Relaxed structures from a DFT study of these cases:
- an O vacancy with 2 N in place of 2 O beside it near the interface of amorphous Al2O3 on amorphous InGaZn4O7
- an O vacancy near the interface of amorphous Al2O3 on amorphous InGaZn4O7

They can include metastable forms and reference structures, such as a clean host or a free molecule. Learned potentials proposed many of the starting structures, and made any amorphous part.

A periodic cell (Al52Ga11In11N2O152Zn44, charge -2), relaxed in r2SCAN:
272
Lattice="11 0 0 0 11 0 0 0 25.5228" pbc="T T T"
Al 3.639 1.357 0.024
Zn 3.586 4.415 0.047
Zn 0.567 1.327 0.212
O 5.538 3.903 0.167
O 8.572 7.744 0.158
Al 10.694 4.579 0.346
Zn 2.235 6.988 0.389
Zn 5.086 8.62 0.355
Ga 6.66 0.491 0.517
Zn 10.519 7.901 0.46
O 7.027 9.724 0.563
In 7.563 5.797 0.659
O 3.211 8.849 0.778
Zn 8.619 2.28 1.45
O 2.979 5.607 1.432
O 5.986 7.186 1.408
O 3.96 1.851 1.69
O 10.419 1.528 1.82
O 6.877 1.336 2.13
O 7.751 3.956 2.052
O 10.847 4.462 2.131
O 0.858 7.593 2.091
In 7.729 8.431 2.105
In 5.693 3.174 2.285
Zn 4.454 6.502 2.396
O 8.635 6.559 2.529
Zn 1.344 5.689 2.587
Zn 2.359 8.898 2.631
Zn 10.723 10.859 2.803
O 9.52 9.335 2.925
O 1.661 10.677 2.912
Ga 3.029 0.934 3.031
Zn 0.302 2.756 3.157
O 4.818 4.843 3.318
Zn 10.459 7.663 3.544
In 8.899 4.796 3.644
O 3.763 7.888 3.616
O 6.915 9.56 3.627
O 2.136 2.417 3.761
O 4.364 10.966 3.82
Zn 6.265 0.609 3.872
O 5.53 2.493 4.356
O 1.918 5.447 4.447
Zn 5.266 8.88 4.466
Ga 8.599 9.99 4.578
O 10.142 3.314 4.679
In 3.36 3.809 4.7
O 10.227 0.138 4.766
Zn 5.685 5.682 4.848
O 0.856 8.33 4.861
O 9.927 6.245 4.987
Zn 2.555 7.297 5.071
O 7.526 4.99 5.279
O 7.637 0.402 5.364
Zn 0.869 10.244 5.351
O 6.263 7.333 5.57
Zn 4.223 0.416 5.716
In 0.327 4.774 5.732
O 8.866 8.565 5.71
Zn 9.377 1.555 5.917
Ga 8.035 6.824 5.916
O 4.624 4.585 6.098
O 2.372 0.162 6.167
In 6.411 3.168 6.205
O 5.077 9.714 6.196
O 1.791 3.515 6.578
In 10.644 7.859 6.625
O 3.203 7.752 6.815
Zn 6.611 10.778 6.938
O 5.325 1.41 6.994
Zn 1.493 1.599 7.008
O 8.154 2.417 7.182
Zn 5.305 8.142 7.318
O 0.486 6.093 7.406
O 0.626 9.506 7.37
O 10.656 1.481 7.544
Zn 2.699 9.558 7.466
O 8.689 6.875 7.706
Zn 4.649 5.053 8.007
O 6.229 4.008 8.203
Zn 2.308 6.724 8.156
O 6.707 9.525 8.408
Ga 1.945 3.786 8.474
Zn 4.232 1.149 8.585
Zn 9.682 2.84 8.589
O 5.531 6.71 8.579
Zn 10.933 10.838 8.588
O 2.512 2.045 8.782
Zn 7 2.383 8.884
O 3.024 5.119 8.94
Zn 7.247 5.582 8.908
O 3.801 10.253 8.916
Zn 10.181 5.679 8.961
In 8.293 8.444 9.227
O 0.355 3.944 9.375
O 8.744 4.432 9.385
O 9.414 10.15 9.642
O 2.115 7.786 9.692
O 5.686 1.328 9.905
Zn 5.612 10.079 10.063
O 8.554 2.038 10.16
O 10.287 7.197 10.163
O 1.055 10.941 10.168
O 7.441 7.003 10.446
Zn 5.422 7.027 10.511
In 2.755 9.519 10.665
Ga 8.446 0.334 10.806
In 2.062 1.653 10.886
Ga 0.951 7.234 10.978
Ga 8.411 3.694 11.236
O 4.658 8.68 11.219
O 3.623 3.107 11.275
Zn 10.692 9.952 11.32
O 7.127 10.217 11.284
Ga 5.353 2.412 11.382
O 6.572 3.835 11.357
Zn 0.385 4.384 11.351
O 3.244 0.19 11.79
O 9.615 5.033 11.82
Zn 8.849 6.936 11.793
O 1.578 5.809 12.045
O 1.091 8.782 11.97
O 0.661 2.628 12.09
Zn 3.444 4.823 12.116
O 9.654 0.349 12.197
O 4.99 5.997 12.18
O 9.336 8.647 12.622
O 5.431 1.462 12.969
Zn 4.741 7.776 13.045
Zn 7.691 9.609 13.036
Ga 10.163 1.889 13.056
O 8.615 2.87 13.066
Zn 6.378 4.934 13.098
Al 3.957 0.49 13.33
Zn 10.966 8.692 13.65
O 7.986 6.214 13.664
Zn 9.716 5.366 13.786
O 2.943 7.584 13.835
O 2.776 4.555 14.045
Al 1.905 6.144 14.025
Zn 1.594 2.818 14.082
O 6.312 8.358 14.094
O 3.112 1.665 14.244
Zn 4.816 2.759 14.315
O 0.187 6.847 14.272
O 4.195 10.014 14.334
O 0.157 1.388 14.445
O 10.846 4.063 14.459
O 7.245 10.59 14.65
Ga 7.608 3.361 14.737
O 1.233 9.726 14.747
Al 2.826 8.97 14.9
Al 7.536 7.354 14.968
Al 5.759 9.831 15.25
Al 0.404 0.094 15.527
O 8.054 1.873 15.83
O 1.83 6.024 15.944
O 8.962 7.895 15.906
Al 8.164 0.181 15.973
Al 3.138 4.453 16.015
O 4.335 5.856 15.953
O 9.781 10.471 15.975
N 4.764 3.374 16.087
Al 0.26 6.827 16.071
O 1.677 3.309 16.222
Al 0.007 3.998 16.174
Al 5.864 4.934 16.229
O 6.704 6.535 16.246
O 5.385 0.254 16.559
N 7.622 4.226 16.581
O 3.144 8.476 16.554
O 6.193 8.944 16.721
O 10.28 5.575 16.764
O 1.057 0.561 17.013
Al 9.737 9.022 16.972
Al 4.975 1.892 17.114
O 0.363 8.304 17.057
O 10.103 2.998 17.241
Al 3.484 6.549 17.368
Al 1.746 2.044 17.465
Al 8.158 2.652 17.471
Al 8.657 5.415 17.506
O 7.771 10.902 17.726
Al 6.422 7.514 17.791
Al 1.946 8.743 17.819
O 3.122 4.793 17.884
O 3.399 1.598 17.952
Al 6.079 10.273 17.962
O 6.332 2.415 18.236
O 5.026 6.594 18.433
O 7.789 6.591 18.549
O 2.421 7.262 18.61
O 9.554 9.443 18.695
O 1.226 2.942 18.917
O 2.264 10.085 18.873
O 8.954 1.868 18.971
Al 10.326 3.09 19.06
O 9.159 4.534 19.087
O 6.047 8.856 19.117
Al 8.958 0.127 19.191
O 5.129 0.17 19.333
Al 3.37 0.41 19.256
Al 2.57 4.204 19.419
Al 5.811 3.121 19.736
O 4.005 3.145 20.098
O 6.482 4.728 20.074
O 1.182 5.3 20.05
Al 8.206 5.63 20.122
Al 5.214 5.961 20.066
Al 10.058 8.514 20.078
O 0.779 8.429 20.194
O 10.738 0.251 20.303
Al 2.064 6.978 20.322
Al 1.239 10.166 20.447
O 9.372 7 20.451
O 3.598 5.61 20.634
Al 5.08 8.667 20.578
O 7.811 10.864 20.563
O 2.507 0.447 20.824
Al 6.145 0.364 20.845
O 10.597 3.037 20.91
O 3.35 8.354 20.986
O 5.94 2.083 21.168
O 5.878 7.173 21.199
Al 0.632 4.364 21.408
Al 10.781 1.447 21.664
O 9.547 9.192 21.653
O 5.341 10.013 21.665
Al 4.273 2.65 21.842
O 8.407 5.551 22.014
O 2.24 3.761 22.052
O 1.861 6.643 22.136
Al 9.053 7.298 22.178
Al 8.453 10.512 22.227
O 0.999 10.071 22.404
O 9.274 1.16 22.541
Al 3.314 5.346 22.504
Al 2.384 0.338 22.614
O 3.995 1.173 22.802
O 4.742 4.098 22.813
Al 3.002 8.078 22.75
O 1.093 1.637 22.939
O 6.881 0.325 23.017
O 10.827 4.797 22.953
O 7.662 7.936 23.004
Al 6 7.222 23.079
O 4.235 6.835 23.171
Al 8.987 4.583 23.329
O 10.462 7.487 23.268
O 7.577 3.385 23.396
Al 10.646 9.304 23.384
Al 5.106 10.577 23.387
O 3.305 9.844 23.492
Al 7.928 1.669 23.567
Al 0.848 6.357 23.657
Al 1.665 3.278 23.779
O 8.998 9.954 23.898
Al 6.061 4.22 23.997
O 2.298 5.103 24.088
O 5.782 8.867 24.087
O 6.559 5.882 24.202
O 1.959 7.869 24.223
Al 7.728 8.891 24.547
O 3.047 2.762 24.764
Al 2.137 9.572 25.001
O 5.07 0.411 25.088
O 0.419 3.161 25.116
O 9.093 4.735 25.112
O 0.314 9.525 25.105
O 8.03 1.482 25.29
O 2.189 0.338 25.43
O 0.353 6.146 25.422

A periodic cell (Al52Ga11In11N2O152Zn44, charge +1, net moment 1 μB), relaxed in r2SCAN:
272
Lattice="11 0 0 0 11 0 0 0 25.5228" pbc="T T T"
Zn 3.662 4.426 0.038
O 2.26 0.337 0.066
Al 3.696 1.369 0.077
Zn 0.624 1.337 0.22
O 5.617 3.945 0.168
O 8.628 7.764 0.186
Al 10.772 4.591 0.345
Zn 2.337 6.978 0.351
Zn 10.593 7.92 0.383
Zn 5.155 8.652 0.367
Ga 6.718 0.523 0.518
In 7.621 5.827 0.644
O 7.079 9.752 0.596
O 3.274 8.848 0.795
Zn 8.677 2.341 1.427
O 3.047 5.613 1.447
O 6.069 7.21 1.432
O 4.013 1.902 1.736
O 10.468 1.569 1.841
O 6.929 1.385 2.137
O 7.803 4.014 2.071
O 10.904 4.491 2.135
O 0.9 7.628 2.072
In 7.783 8.464 2.138
In 5.755 3.212 2.276
Zn 4.512 6.543 2.38
Zn 1.389 5.731 2.565
O 8.764 6.63 2.604
Zn 2.378 8.911 2.618
Zn 10.714 10.921 2.835
Ga 3.064 0.962 3.046
O 9.545 9.382 3.013
O 1.682 10.689 3.069
Zn 0.344 2.813 3.172
O 4.913 4.891 3.327
Zn 10.488 7.67 3.485
O 3.8 7.902 3.631
In 8.934 4.844 3.677
O 6.955 9.569 3.688
Zn 6.34 0.614 3.843
O 2.171 2.441 3.805
O 4.422 10.988 3.817
O 5.49 2.505 4.407
Zn 5.24 8.984 4.447
O 1.937 5.462 4.455
In 3.442 3.868 4.604
O 10.185 3.387 4.709
Ga 8.648 9.996 4.661
O 10.266 0.175 4.836
O 0.93 8.38 4.814
Zn 5.725 5.777 4.861
O 9.931 6.328 5.109
Zn 2.606 7.293 5.073
Zn 1.039 10.344 5.199
O 7.542 5.026 5.314
O 7.641 0.41 5.409
O 6.332 7.403 5.61
Zn 4.307 0.598 5.671
In 0.353 4.85 5.77
Zn 9.389 1.584 5.938
O 8.892 8.644 5.913
Ga 8.099 6.862 5.999
O 4.607 4.661 6.095
O 2.445 0.332 6.162
In 6.419 3.259 6.195
O 4.935 9.754 6.228
In 10.776 7.97 6.559
O 1.733 3.616 6.741
O 3.207 7.687 6.862
Zn 6.583 10.733 6.912
Zn 1.464 1.683 7.018
O 5.387 1.444 7.095
O 8.153 2.484 7.177
Zn 5.325 8.115 7.248
Zn 2.88 9.624 7.291
O 0.801 9.542 7.381
O 0.474 6.19 7.505
O 10.652 1.515 7.618
O 8.567 6.802 7.851
Zn 4.557 5.068 7.986
O 6.13 3.984 8.256
Zn 2.263 6.83 8.272
O 6.674 9.501 8.4
Zn 10.955 10.808 8.534
Zn 4.121 1.2 8.56
Zn 9.61 2.856 8.591
Ga 1.821 3.864 8.591
O 5.475 6.708 8.555
Zn 6.857 2.251 8.748
O 2.483 2.162 8.946
Zn 7.171 5.569 8.878
Zn 10.087 5.71 8.944
O 3.764 10.304 8.909
O 3 5.146 9.159
In 8.216 8.424 9.318
O 8.66 4.408 9.444
O 0.258 4.033 9.522
O 9.471 10.093 9.647
O 5.589 1.284 9.947
O 2.069 7.788 9.889
Zn 5.575 10.159 9.991
O 8.417 1.946 10.126
O 1.063 0.004 10.169
O 10.143 7.074 10.372
Zn 5.342 7.258 10.376
O 7.337 6.947 10.566
In 2.718 9.615 10.623
Ga 8.421 0.238 10.753
In 1.968 1.731 10.998
Ga 8.216 3.576 11.113
Ga 0.822 7.267 11.096
Zn 3.249 5.051 11.207
O 4.62 8.841 11.22
O 7.194 9.973 11.158
Ga 5.241 2.322 11.421
O 6.408 3.777 11.415
Zn 10.793 10.208 11.368
Zn 0.117 4.379 11.538
O 3.566 3.136 11.592
O 3.139 0.234 11.883
O 4.694 6.137 11.901
Zn 8.816 6.766 11.851
O 1.497 5.746 11.992
O 9.259 4.825 12.059
O 0.749 8.782 12.114
O 0.415 2.559 12.151
O 9.45 0.199 12.295
Zn 6.17 5.266 12.614
O 5.465 1.311 12.973
Zn 4.661 7.883 12.977
Zn 7.512 9.523 12.993
O 8.201 2.538 13.115
Ga 9.93 1.788 13.237
Al 3.913 0.459 13.422
O 8.746 7.984 13.416
O 2.922 7.539 13.758
Zn 10.721 8.472 13.771
Al 1.867 6.11 13.911
Zn 4.112 3.237 14.035
Zn 8.798 4.397 13.961
Zn 1.385 2.591 14.103
O 2.567 4.44 14.129
O 6.233 8.334 14.138
O 7.243 5.508 14.171
O 0.17 6.648 14.212
O 0.117 1.041 14.341
O 3.038 1.636 14.316
Ga 6.843 1.854 14.352
O 4.141 9.965 14.379
O 10.388 3.577 14.464
O 7.098 10.793 14.516
O 1.151 9.495 14.85
Al 7.654 7.306 14.9
Al 2.788 8.842 14.932
N 5.577 3.037 15.286
Al 5.746 9.771 15.268
Al 0.3 10.868 15.574
O 8.055 1.679 15.848
Al 6.161 4.923 15.839
O 4.406 5.435 15.931
O 1.862 6.138 15.893
Al 2.747 4.612 16.025
Al 0.154 6.734 16.01
O 9.653 10.184 15.961
Al 10.779 3.717 16.147
O 9.184 7.473 16.056
Al 8.048 10.931 16.107
O 1.515 3.249 16.166
O 6.631 6.673 16.222
O 5.413 0.164 16.549
O 3.315 8.358 16.547
O 6.85 9.177 16.636
Al 5.056 1.911 16.822
N 7.71 4.261 16.833
O 10.416 5.328 16.758
O 0.95 0.52 16.989
O 0.424 8.168 17.129
Al 9.77 8.81 17.079
O 10.013 2.767 17.333
Al 1.711 1.974 17.421
Al 3.689 6.452 17.381
Al 8.13 2.474 17.497
Al 8.871 5.454 17.644
O 3.459 1.637 17.714
O 3.09 4.702 17.807
Al 6.552 7.52 17.787
Al 2.047 8.625 17.835
O 7.802 0.154 17.888
Al 6.183 10.372 18.031
O 6.228 2.512 18.064
O 5.167 6.519 18.406
O 7.913 6.64 18.571
O 2.599 7.175 18.612
O 9.513 9.436 18.715
O 2.397 10.089 18.753
O 1.241 2.878 18.875
O 5.939 8.86 18.953
Al 3.462 0.477 19.14
Al 10.313 3.061 19.147
O 8.841 1.976 19.205
O 9.36 4.626 19.189
O 5.212 0.247 19.338
Al 9.021 0.195 19.304
Al 2.569 4.126 19.372
Al 5.842 3.132 19.66
O 4.026 3.129 20.03
O 1.281 5.26 20.045
O 6.577 4.719 20.052
Al 5.316 5.961 20.074
O 0.864 8.45 20.061
Al 10.13 8.547 20.095
O 10.777 0.268 20.241
Al 8.291 5.649 20.188
Al 2.178 6.936 20.314
Al 1.332 10.182 20.342
O 9.444 7.039 20.495
Al 5.098 8.694 20.537
O 3.701 5.627 20.646
O 7.833 10.802 20.604
O 2.563 0.488 20.711
Al 6.199 0.409 20.918
O 10.709 3.015 20.955
O 3.383 8.377 20.967
O 5.997 2.142 21.118
O 5.964 7.23 21.148
Al 0.72 4.365 21.429
Al 10.861 1.414 21.684
O 9.657 9.23 21.681
O 5.379 10.014 21.651
Al 4.322 2.69 21.806
O 2.335 3.753 22.062
O 8.466 5.585 22.053
O 1.918 6.65 22.122
Al 9.126 7.324 22.215
O 1.078 10.092 22.305
Al 8.489 10.492 22.258
Al 2.47 0.345 22.519
O 9.338 1.139 22.538
Al 3.403 5.366 22.504
O 4.071 1.181 22.725
Al 3.05 8.108 22.735
O 4.821 4.12 22.797
O 1.187 1.614 22.947
O 6.911 0.371 22.99
O 10.9 4.823 22.955
O 7.723 7.994 22.997
O 4.305 6.88 23.139
Al 6.065 7.271 23.061
Al 9.067 4.594 23.341
O 10.532 7.518 23.3
Al 10.721 9.347 23.348
O 7.656 3.406 23.397
Al 5.149 10.603 23.386
O 3.344 9.892 23.495
Al 7.997 1.688 23.557
Al 0.918 6.37 23.651
Al 1.759 3.263 23.785
O 9.05 9.973 23.922
Al 6.137 4.25 23.983
O 2.389 5.117 24.087
O 5.844 8.907 24.098
O 6.616 5.923 24.192
O 2.03 7.893 24.217
Al 7.783 8.914 24.571
O 3.137 2.754 24.766
Al 2.21 9.604 25.016
O 5.122 0.443 25.095
O 0.496 3.168 25.113
O 9.162 4.751 25.128
O 0.39 9.578 25.062
O 8.085 1.505 25.288
O 0.438 6.155 25.421

A periodic cell (Al52Ga11In11N2O152Zn44, charge +1, net moment 1 μB), relaxed in r2SCAN:
272
Lattice="11 0 0 0 11 0 0 0 25.5228" pbc="T T T"
Zn 3.672 4.434 0.041
O 2.263 0.345 0.071
Al 3.7 1.376 0.081
Zn 0.625 1.339 0.227
O 5.627 3.953 0.167
O 8.635 7.776 0.184
Al 10.777 4.597 0.346
Zn 2.338 6.99 0.353
Zn 10.598 7.93 0.381
Zn 5.157 8.659 0.365
Ga 6.719 0.53 0.516
In 7.627 5.834 0.645
O 7.082 9.761 0.597
O 3.277 8.857 0.791
Zn 8.68 2.341 1.427
O 3.052 5.624 1.442
O 6.072 7.218 1.427
O 4.023 1.905 1.736
O 10.469 1.571 1.844
O 6.934 1.388 2.135
O 7.81 4.015 2.068
O 10.912 4.497 2.135
O 0.905 7.634 2.064
In 7.787 8.47 2.138
In 5.761 3.217 2.28
Zn 4.519 6.548 2.38
Zn 1.399 5.736 2.565
O 8.762 6.629 2.592
Zn 2.383 8.918 2.62
Zn 10.718 10.925 2.845
Ga 3.07 0.966 3.045
O 9.55 9.382 3.018
O 1.687 10.695 3.067
Zn 0.351 2.817 3.171
O 4.914 4.895 3.326
Zn 10.496 7.672 3.482
O 3.806 7.909 3.627
In 8.941 4.846 3.673
O 6.961 9.571 3.691
Zn 6.346 0.619 3.844
O 2.178 2.447 3.8
O 4.429 10.991 3.813
O 5.499 2.511 4.405
O 1.946 5.467 4.452
Zn 5.246 8.986 4.45
In 3.446 3.868 4.613
O 10.195 3.391 4.707
Ga 8.652 9.995 4.669
O 10.271 0.176 4.843
O 0.941 8.384 4.807
Zn 5.73 5.778 4.86
O 9.941 6.333 5.094
Zn 2.617 7.296 5.072
Zn 1.043 10.346 5.208
O 7.548 5.028 5.306
O 7.647 0.414 5.409
O 6.338 7.405 5.608
Zn 4.308 0.604 5.665
In 0.364 4.85 5.766
O 8.899 8.643 5.922
Zn 9.393 1.582 5.951
Ga 8.104 6.856 5.992
O 4.615 4.667 6.096
O 2.45 0.337 6.162
In 6.425 3.258 6.202
O 4.932 9.757 6.228
In 10.791 7.969 6.552
O 1.761 3.612 6.721
O 3.215 7.688 6.861
Zn 6.578 10.751 6.912
Zn 1.462 1.681 7.017
O 5.386 1.451 7.083
O 8.161 2.493 7.181
Zn 5.338 8.118 7.253
Zn 2.9 9.629 7.289
O 0.814 9.543 7.377
O 0.485 6.188 7.493
O 10.657 1.512 7.625
O 8.568 6.782 7.837
Zn 4.566 5.084 7.984
O 6.133 3.992 8.255
Zn 2.272 6.83 8.269
O 6.676 9.506 8.385
Zn 10.963 10.802 8.54
Zn 4.139 1.215 8.558
Zn 9.607 2.853 8.612
Ga 1.849 3.865 8.57
O 5.471 6.716 8.566
Zn 6.886 2.288 8.786
Zn 7.177 5.556 8.914
Zn 10.063 5.692 8.917
O 3.787 10.314 8.91
O 2.496 2.165 8.951
O 3.01 5.148 9.17
In 8.239 8.44 9.264
O 0.263 4.028 9.461
O 8.655 4.392 9.498
O 9.484 10.096 9.648
O 5.59 1.306 9.95
O 2.092 7.797 9.885
Zn 5.592 10.169 9.989
O 8.431 1.943 10.124
O 1.084 10.992 10.171
O 10.154 7.096 10.304
Zn 5.353 7.261 10.392
O 7.342 6.984 10.523
In 2.744 9.622 10.619
Ga 8.452 0.245 10.774
In 1.981 1.729 10.998
Ga 0.82 7.272 11.057
Ga 8.231 3.534 11.221
Zn 3.291 5.062 11.223
O 4.626 8.84 11.238
O 7.192 10.004 11.152
Ga 5.257 2.339 11.428
O 6.407 3.806 11.414
Zn 0.143 4.361 11.434
Zn 10.827 10.226 11.401
O 3.574 3.141 11.622
Zn 8.814 6.815 11.768
O 3.118 0.228 11.917
O 4.751 6.121 11.943
O 9.326 4.879 12.01
O 1.491 5.746 11.964
O 0.438 2.578 12.143
O 0.715 8.743 12.128
O 9.485 0.208 12.308
Zn 6.271 5.276 12.657
O 5.455 1.321 12.982
O 8.181 2.488 12.985
Zn 4.622 7.857 12.989
Zn 7.488 9.548 12.979
Ga 9.914 1.852 13.262
Al 3.912 0.458 13.444
O 8.726 8.009 13.368
O 2.852 7.511 13.74
Zn 10.66 8.438 13.754
Al 1.792 6.072 13.867
Zn 4.109 3.251 13.993
Zn 9.331 5.037 13.953
Zn 1.402 2.572 14.086
O 2.545 4.432 14.111
O 6.205 8.334 14.136
O 7.411 5.576 14.153
O 10.989 6.497 14.153
O 0.127 1.037 14.316
Ga 6.871 1.934 14.3
O 3.061 1.635 14.365
O 10.342 3.526 14.444
O 4.103 9.942 14.392
O 7.08 10.785 14.501
Al 7.621 7.322 14.877
Al 2.748 8.803 14.931
O 1.087 9.422 14.852
N 5.575 3.075 15.257
Al 5.732 9.774 15.257
Al 0.284 10.854 15.54
O 8.049 1.694 15.799
O 1.745 6.126 15.805
Al 6.15 4.914 15.866
O 4.378 5.461 15.927
Al 2.702 4.642 15.994
Al 0.059 6.725 15.998
O 9.191 7.516 15.989
O 9.639 10.203 15.957
Al 10.732 3.653 16.13
Al 8.033 10.948 16.064
O 1.483 3.252 16.154
O 6.63 6.667 16.218
O 5.4 0.165 16.534
O 3.265 8.31 16.547
O 6.849 9.181 16.635
O 10.309 5.286 16.683
Al 5.035 1.915 16.783
O 0.959 0.495 16.949
N 7.646 4.22 16.892
Al 9.748 8.826 17.069
O 0.381 8.127 17.151
O 9.983 2.724 17.341
Al 1.702 1.956 17.385
Al 3.71 6.459 17.397
Al 8.092 2.42 17.496
O 3.447 1.641 17.697
Al 8.826 5.39 17.672
O 3.043 4.728 17.773
Al 6.562 7.521 17.786
O 7.794 0.207 17.854
Al 2.006 8.598 17.858
Al 6.18 10.382 18.018
O 6.187 2.496 18.054
O 5.184 6.51 18.414
O 7.929 6.642 18.561
O 2.608 7.164 18.625
O 9.479 9.447 18.705
O 2.389 10.085 18.735
O 1.222 2.857 18.842
O 5.942 8.864 18.945
Al 3.455 0.47 19.118
O 8.808 1.983 19.231
Al 10.296 3.038 19.152
O 9.377 4.622 19.207
O 5.202 0.24 19.328
Al 9.007 0.203 19.302
Al 2.534 4.093 19.316
Al 5.823 3.143 19.647
O 4.005 3.164 20.006
O 6.587 4.721 20.05
O 1.309 5.237 20.048
O 0.859 8.461 20.026
Al 5.333 5.969 20.091
Al 10.123 8.556 20.08
O 10.767 0.272 20.222
Al 8.305 5.652 20.201
Al 2.215 6.916 20.327
Al 1.326 10.189 20.326
O 9.444 7.048 20.493
Al 5.101 8.706 20.535
O 7.814 10.803 20.593
O 2.556 0.497 20.692
O 3.726 5.666 20.68
Al 6.183 0.425 20.913
O 10.73 3.002 20.949
O 3.384 8.389 20.967
O 5.963 2.154 21.102
O 5.979 7.249 21.152
Al 0.744 4.346 21.433
O 5.371 10.026 21.649
Al 10.864 1.402 21.684
O 9.652 9.238 21.67
Al 4.283 2.717 21.798
O 2.362 3.738 22.072
O 8.477 5.593 22.057
O 1.919 6.657 22.124
Al 9.13 7.336 22.213
Al 8.478 10.496 22.247
O 1.067 10.108 22.286
Al 2.469 0.353 22.507
O 9.334 1.14 22.524
Al 3.42 5.38 22.518
O 4.06 1.195 22.714
Al 3.053 8.12 22.737
O 4.83 4.133 22.796
O 1.185 1.617 22.949
O 10.914 4.818 22.949
O 6.906 0.386 22.979
O 7.728 8.004 22.999
Al 6.07 7.285 23.067
O 4.31 6.898 23.151
Al 9.078 4.597 23.342
O 10.537 7.527 23.293
Al 10.719 9.359 23.341
O 7.665 3.412 23.391
Al 5.146 10.618 23.383
O 3.337 9.904 23.489
Al 8 1.693 23.552
Al 0.922 6.377 23.65
Al 1.765 3.265 23.794
O 9.048 9.985 23.913
Al 6.146 4.257 23.981
O 2.394 5.123 24.086
O 5.847 8.923 24.096
O 6.623 5.931 24.189
O 2.03 7.903 24.215
Al 7.787 8.926 24.573
O 3.145 2.762 24.772
Al 2.211 9.615 25.016
O 5.123 0.453 25.089
O 0.501 3.173 25.117
O 9.169 4.758 25.126
O 0.39 9.592 25.053
O 8.087 1.509 25.283
O 0.44 6.162 25.415
